Relaxed structures: NaLiCdO2

In NaLiCdO2, every Na atom was replaced by K, Rb, Ag or Cs. Each began in the structure of NaLiCdO2, and the atoms and the lattice relaxed within its symmetry.

KLiCdO2 (P3m1), relaxed in r2SCAN (our DFT code):
{"group": "P3m1", "cell": {"a": 3.487, "c": 6.883}, "sites": [["Cd", "1c", "2/3", "1/3", 0.5982], ["K", "1a", 0, 0, 0.9995], ["Li", "1b", "1/3", "2/3", 0.3112], ["O", "1b", "1/3", "2/3", 0.7342], ["O", "1c", "2/3", "1/3", 0.2814]]}

KLiCdO2 (P3m1), relaxed in MS-PBEl (VASP):
{"group": "P3m1", "cell": {"a": 3.535, "c": 7.004}, "sites": [["Cd", "1c", "2/3", "1/3", 0.597], ["K", "1a", 0, 0, 0.9992], ["Li", "1b", "1/3", "2/3", 0.3118], ["O", "1b", "1/3", "2/3", 0.7342], ["O", "1c", "2/3", "1/3", 0.2823]]}

RbLiCdO2 (P3m1), relaxed in r2SCAN (our DFT code):
{"group": "P3m1", "cell": {"a": 3.538, "c": 7.153}, "sites": [["Cd", "1c", "2/3", "1/3", 0.5946], ["Li", "1b", "1/3", "2/3", 0.3231], ["O", "1b", "1/3", "2/3", 0.7174], ["O", "1c", "2/3", "1/3", 0.29], ["Rb", "1a", 0, 0, 0.9994]]}

RbLiCdO2 (P3m1), relaxed in PBEsol (our DFT code):
{"group": "P3m1", "cell": {"a": 3.531, "c": 7.072}, "sites": [["Cd", "1c", "2/3", "1/3", 0.5946], ["Li", "1b", "1/3", "2/3", 0.3239], ["O", "1b", "1/3", "2/3", 0.7187], ["O", "1c", "2/3", "1/3", 0.288], ["Rb", "1a", 0, 0, 0.9993]]}

AgLiCdO2 (P3m1), unstable to distortion according to a learned potential, relaxed in PBEsol (our DFT code):
{"group": "P3m1", "cell": {"a": 3.359, "c": 6.561}, "sites": [["Ag", "1a", 0, 0, 0.0057], ["Cd", "1c", "2/3", "1/3", 0.604], ["Li", "1b", "1/3", "2/3", 0.2769], ["O", "1b", "1/3", "2/3", 0.7652], ["O", "1c", "2/3", "1/3", 0.2727]]}

AgLiCdO2 (P3m1), unstable to distortion according to a learned potential, relaxed in MS-PBEl (VASP):
{"group": "P3m1", "cell": {"a": 3.401, "c": 6.732}, "sites": [["Ag", "1a", 0, 0, 0.004], ["Cd", "1c", "2/3", "1/3", 0.6038], ["Li", "1b", "1/3", "2/3", 0.2758], ["O", "1b", "1/3", "2/3", 0.7638], ["O", "1c", "2/3", "1/3", 0.2771]]}

CsLiCdO2 (P3m1), relaxed in r2SCAN (our DFT code):
{"group": "P3m1", "cell": {"a": 3.649, "c": 7.347}, "sites": [["Cd", "1c", "2/3", "1/3", 0.5927], ["Cs", "1a", 0, 0, 0.0035], ["Li", "1b", "1/3", "2/3", 0.3422], ["O", "1b", "1/3", "2/3", 0.6896], ["O", "1c", "2/3", "1/3", 0.2965]]}

CsLiCdO2 (P3m1), relaxed in PBEsol (our DFT code):
{"group": "P3m1", "cell": {"a": 3.619, "c": 7.277}, "sites": [["Cd", "1c", "2/3", "1/3", 0.5928], ["Cs", "1a", 0, 0, 0.002], ["Li", "1b", "1/3", "2/3", 0.3396], ["O", "1b", "1/3", "2/3", 0.6953], ["O", "1c", "2/3", "1/3", 0.2949]]}

CsLiCdO2 (P3m1), relaxed in MS-PBEl (VASP):
{"group": "P3m1", "cell": {"a": 3.73, "c": 7.391}, "sites": [["Cd", "1c", "2/3", "1/3", 0.5908], ["Cs", "1a", 0, 0, 0.0081], ["Li", "1b", "1/3", "2/3", 0.3508], ["O", "1b", "1/3", "2/3", 0.681], ["O", "1c", "2/3", "1/3", 0.2937]]}

AgLiCdO2 (P3m1), held on the lattice of NaLiCdO2, relaxed in r2SCAN (our DFT code):
{"group": "P3m1", "cell": {"a": 3.383, "c": 6.235}, "sites": [["Ag", "1a", 0, 0, 0.0084], ["Cd", "1c", "2/3", "1/3", 0.6093], ["Li", "1b", "1/3", "2/3", 0.2765], ["O", "1b", "1/3", "2/3", 0.7646], ["O", "1c", "2/3", "1/3", 0.2658]]}

AgLiCdO2 (P3m1), held on the lattice of NaLiCdO2, relaxed in PBEsol (our DFT code):
{"group": "P3m1", "cell": {"a": 3.379, "c": 6.248}, "sites": [["Ag", "1a", 0, 0, 0.0079], ["Cd", "1c", "2/3", "1/3", 0.6085], ["Li", "1b", "1/3", "2/3", 0.2762], ["O", "1b", "1/3", "2/3", 0.7675], ["O", "1c", "2/3", "1/3", 0.2644]]}

AgLiCdO2 (P3m1), held on the lattice of NaLiCdO2, relaxed in MS-PBEl (VASP):
{"group": "P3m1", "cell": {"a": 3.421, "c": 6.347}, "sites": [["Ag", "1a", 0, 0, 0.0075], ["Cd", "1c", "2/3", "1/3", 0.6091], ["Li", "1b", "1/3", "2/3", 0.2739], ["O", "1b", "1/3", "2/3", 0.7671], ["O", "1c", "2/3", "1/3", 0.267]]}
